Relaxed surfaces of Cu2SnMgTe4 (I-4)

Miller indices refer to the conventional cell with roughly a = 6.2 Å, c = 12.4 Å. A slab's termination, or an adsorbate's site, needn't be the most stable one. Unless it was free, the lattice is the bulk crystal's, which may come from another functional.

A (112) slab (6 Cu, 3 Mg, 3 Sn and 12 Te atoms), relaxed in r2SCAN with the first 8 atoms held:
24
Lattice="7.6079 0 0 0 8.7827 0 0 0 22.5046" pbc="T T F"
Te 1.327 6.72 10.746
Te 5.168 4.264 10.765
Te 5.014 0.128 10.983
Te 1.179 2.063 10.954
Cu 2.538 0 11.759
Cu 6.342 2.196 11.759
Sn 2.538 4.391 11.759
Mg 6.342 6.587 11.759
Te 3.886 2.364 7.098
Te 0.057 8.68 7.237
Te 3.688 6.496 7.266
Te 7.488 4.581 7.536
Sn 5.017 0.021 8.104
Mg 1.272 2.268 8.127
Cu 5.029 4.458 8.158
Cu 1.272 6.591 8.165
Mg 3.94 1.744 13.623
Te 2.513 8.311 14.324
Te 6.522 2.056 14.407
Te 6.406 6.336 14.538
Te 2.653 4.095 14.557
Cu 0.141 4.231 14.575
Cu 3.918 6.27 14.612
Sn 0.069 8.614 15.854

A (100) slab (8 Cu, 4 Mg, 4 Sn and 16 Te atoms), relaxed in r2SCAN:
32
Lattice="6.2103 0 0 0 12.4251 0 0 0 26.7483" pbc="T T F"
Te 4.187 10.214 7.247
Te 1.993 8.375 7.383
Sn 2.877 0.146 8.32
Cu 0.013 9.467 8.683
Cu 2.728 6.829 9.169
Te 1.697 4.693 10.146
Te 4.86 7.785 10.122
Te 4.558 1.523 10.328
Mg 1.158 1.815 10.32
Te 1.27 11.103 10.277
Mg 3.107 9.438 11.579
Cu 3.07 3.144 11.738
Cu 6.036 0.112 11.948
Sn 0.02 6.125 11.874
Te 1.472 1.668 13.298
Te 4.495 4.557 13.389
Te 4.82 10.77 13.36
Te 1.633 7.88 13.451
Cu 3.279 6.325 14.8
Sn 3.086 12.338 14.874
Cu 0.035 9.356 15.011
Mg 6.208 3.226 15.169
Te 4.757 7.735 16.421
Mg 1.947 8.027 16.428
Te 1.835 4.891 16.471
Te 4.456 1.572 16.626
Te 1.408 10.905 16.602
Cu 0.377 0.616 17.579
Cu 3.092 3.254 18.065
Sn 0.228 6.359 18.428
Te 1.113 2.162 19.365
Te 5.129 4.001 19.501

A (101) slab (6 Cu, 3 Mg, 3 Sn and 12 Te atoms), relaxed in r2SCAN with the first 11 atoms held:
24
Lattice="6.2103 0 0 -3.1052 6.9453 0 0 0 30.465" pbc="T T F"
Te 1.556 6.188 12.195
Cu 3.105 4.169 12.715
Te 1.737 2.069 13.397
Cu 3.105 0.002 14.104
Te -1.556 4.965 14.643
Sn 0 2.781 15.493
Te 4.473 0.677 16.181
Mg 3.105 5.559 16.881
Te 1.556 3.412 17.75
Cu 3.105 1.392 18.27
Te -1.368 6.237 18.952
Te 1.277 4.764 7.526
Cu 3.021 6.295 8.223
Cu 2.705 3.29 8.931
Te 1.651 0.864 9.039
Sn 0.036 5.564 9.919
Te 4.494 3.465 10.649
Mg 0.04 1.362 11.313
Cu 0.074 4.217 19.722
Te 4.721 2.176 20.123
Sn 3.104 6.905 21.089
Te 1.332 4.916 21.829
Mg 2.678 2.544 21.917
Te 1.335 0.686 23.33

A (110) slab (6 Cu, 3 Mg, 3 Sn and 12 Te atoms), relaxed in r2SCAN with the first 8 atoms held:
24
Lattice="7.6079 0 0 -2.5384 7.1719 0 0 0 25.5592" pbc="T T F"
Te 2.594 6.396 11.551
Cu 0 0 11.679
Sn 2.535 3.586 11.679
Te -0.095 2.593 11.807
Te -1.327 6.159 13.742
Mg 3.804 0 13.875
Cu -1.269 3.586 13.875
Te 3.894 2.782 14.008
Te -0.062 2.714 7.001
Te 2.206 6.207 7.315
Sn 4.865 7.087 7.356
Cu 2.034 3.767 7.913
Te 3.737 2.547 9.363
Mg -1.216 3.519 9.399
Cu 1.205 7.126 9.492
Te -1.233 6.323 9.627
Te 0.134 2.827 15.9
Sn 7.566 0.034 16.053
Cu 2.677 3.478 16.232
Te 2.435 6.109 16.18
Cu 3.461 0.31 17.614
Mg 5.814 3.736 17.652
Te -1.261 6.383 18.329
Te 3.534 2.645 18.47

A (102) slab (10 Cu, 5 Mg, 5 Sn and 20 Te atoms), relaxed in r2SCAN with the first 8 atoms held:
40
Lattice="6.2103 0 0 0 17.5686 0 0 0 23.3651" pbc="T T F"
Te 1.549 0.146 11.552
Cu 3.105 2.197 11.668
Te 1.737 4.381 11.651
Cu 3.105 6.589 11.668
Mg 3.105 10.981 11.668
Te 1.368 13.16 11.656
Sn 3.105 15.373 11.668
Te 1.556 8.669 11.813
Te 1.556 4.426 6.998
Sn 3.241 2.095 7.077
Te 1.204 0.093 7.21
Te 1.59 8.718 7.222
Te 1.482 13.006 7.182
Mg 2.567 15.374 7.824
Cu 2.633 6.502 7.855
Cu 2.625 10.904 7.908
Mg 0.11 4.296 9.337
Cu 0.149 13.204 9.329
Te 4.673 11.173 9.362
Te 4.862 15.354 9.435
Cu 6.203 0.033 9.489
Te 4.521 6.501 9.51
Sn 6.188 8.78 9.454
Te 4.63 2.075 9.619
Te 4.709 6.788 13.724
Te 4.514 2.059 13.816
Sn 6.137 4.355 13.814
Te 4.809 10.958 13.846
Cu 0.001 13.094 13.845
Cu 0.094 8.865 13.923
Te 4.705 15.216 14.017
Mg 0.216 17.512 14.069
Cu 2.618 2.256 15.447
Mg 2.553 6.712 15.432
Cu 2.63 15.36 15.477
Te 1.398 13.252 15.979
Te 1.877 0.019 16.238
Te 1.38 4.331 16.186
Te 1.29 8.982 16.189
Sn 3.222 11.1 16.277

A (213) slab (10 Cu, 5 Mg, 5 Sn and 20 Te atoms), relaxed in r2SCAN with the first 14 atoms held:
40
Lattice="7.6079 0 0 2.5348 13.6534 0 0 0 25.5111" pbc="T T F"
Sn 5.073 7.533 10.854
Te 7.549 12.097 11.292
Mg 8.877 9.651 11.431
Te 1.179 0.318 11.773
Cu 5.073 11.77 12.008
Te 5.168 2.491 12.169
Cu 6.342 0.235 12.584
Te 1.327 4.867 12.795
Sn 2.538 2.354 13.161
Te 5.014 6.918 13.599
Mg 6.342 4.472 13.738
Te 8.787 8.792 14.08
Cu 2.538 6.591 14.314
Te 5.168 10.966 14.476
Te 6.348 11.125 6.902
Te 2.666 12.958 7.515
Te 3.955 1.728 8.148
Cu 4.271 11.213 8.327
Cu 7.08 9.342 8.365
Sn 7.694 12.914 8.57
Mg 1.359 1.261 9.091
Te 7.551 3.623 9.126
Te 3.799 5.618 9.299
Cu 5.102 3.421 9.737
Te 7.74 7.595 9.93
Cu 1.474 5.251 10.249
Te 3.864 10.066 10.512
Cu 6.35 8.65 15.01
Te 8.949 13.351 15.112
Sn 2.539 10.82 15.516
Mg 6.31 13.07 15.698
Cu 7.611 1.688 16.033
Te 2.505 1.811 15.979
Te 6.325 3.778 16.436
Cu 3.851 3.857 16.587
Te 2.496 5.917 16.819
Te 6.606 8.246 17.533
Mg 3.923 8.119 17.622
Te 2.672 10.475 18.188
Sn 7.594 5.681 18.288

A (114) slab (10 Cu, 5 Mg, 5 Sn and 20 Te atoms), relaxed in r2SCAN with the first 16 atoms held:
40
Lattice="8.7827 0 0 4.3914 10.7579 0 0 0 25.8486" pbc="T T F"
Te 10.845 6.368 10.933
Mg 2.196 3.586 11.024
Cu 6.587 3.586 11.024
Te 6.72 6.16 11.081
Te 4.519 9.983 12.232
Sn 4.391 7.173 12.292
Cu 8.783 7.173 12.292
Te 8.655 9.766 12.386
Te 6.454 2.783 13.469
Cu 2.196 0.001 13.56
Mg 6.587 0.001 13.56
Te 2.329 2.575 13.617
Cu 4.391 3.588 14.828
Sn 8.783 3.588 14.828
Te 8.91 6.398 14.768
Te 4.264 6.18 14.922
Te 4.355 6.386 6.982
Te 8.92 6.273 7.416
Sn 7.494 3.902 7.705
Cu 4.911 4.276 8.07
Te 6.51 10.086 8.302
Mg 6.505 7.311 8.441
Te 11.213 9.667 8.365
Cu 11.166 7.075 8.475
Sn 8.882 10.516 9.664
Cu 4.384 10.634 9.716
Te 8.667 2.491 9.91
Te 4.517 2.616 9.872
Te 6.746 9.918 16.003
Te 11.103 9.723 16.139
Mg 6.643 7.124 16.244
Cu 10.941 7.062 16.229
Cu 0.105 0.125 16.585
Te 4.714 2.887 17.312
Te 8.913 2.526 17.422
Mg 2.353 4.241 17.596
Sn 8.908 10.701 17.832
Cu 6.89 4.008 17.909
Te 10.27 6.597 18.691
Te 7.452 6.241 18.804

A (211) slab (8 Cu, 4 Mg, 4 Sn and 16 Te atoms), relaxed in r2SCAN with the first 12 atoms held:
32
Lattice="7.6079 0 0 0.0036 11.6197 0 0 0 24.9901" pbc="T T F"
Cu 6.342 5.81 10.548
Te 3.897 6.605 10.729
Cu 5.073 1.66 11.226
Te 2.597 2.331 11.637
Mg 3.808 9.13 11.903
Te 1.215 10.018 12.409
Sn 2.538 4.98 12.581
Te 7.517 5.948 12.838
Cu 1.269 0.831 13.259
Te 6.432 1.625 13.439
Cu 0.004 8.3 13.936
Te 5.136 8.971 14.348
Te 2.506 4.195 7.399
Sn 4.528 2.316 7.852
Te 1.222 11.532 7.862
Cu 3.603 11.594 8.478
Te 7.511 7.249 8.733
Cu 2.111 6.114 8.995
Mg 1.213 2.435 9.132
Te 6.307 3.391 9.742
Sn 0.155 9.793 9.795
Te 5.156 10.862 10.251
Mg 6.346 4.135 14.686
Sn 5.102 0.032 15.224
Te 3.681 5.133 15.161
Cu 3.242 7.683 15.37
Te 2.535 1.024 15.537
Cu 2.002 3.451 16.055
Te 0.988 8.02 16.368
Mg 0.963 10.652 16.529
Te 7.438 3.468 17.229
Te 6.564 0.754 17.617
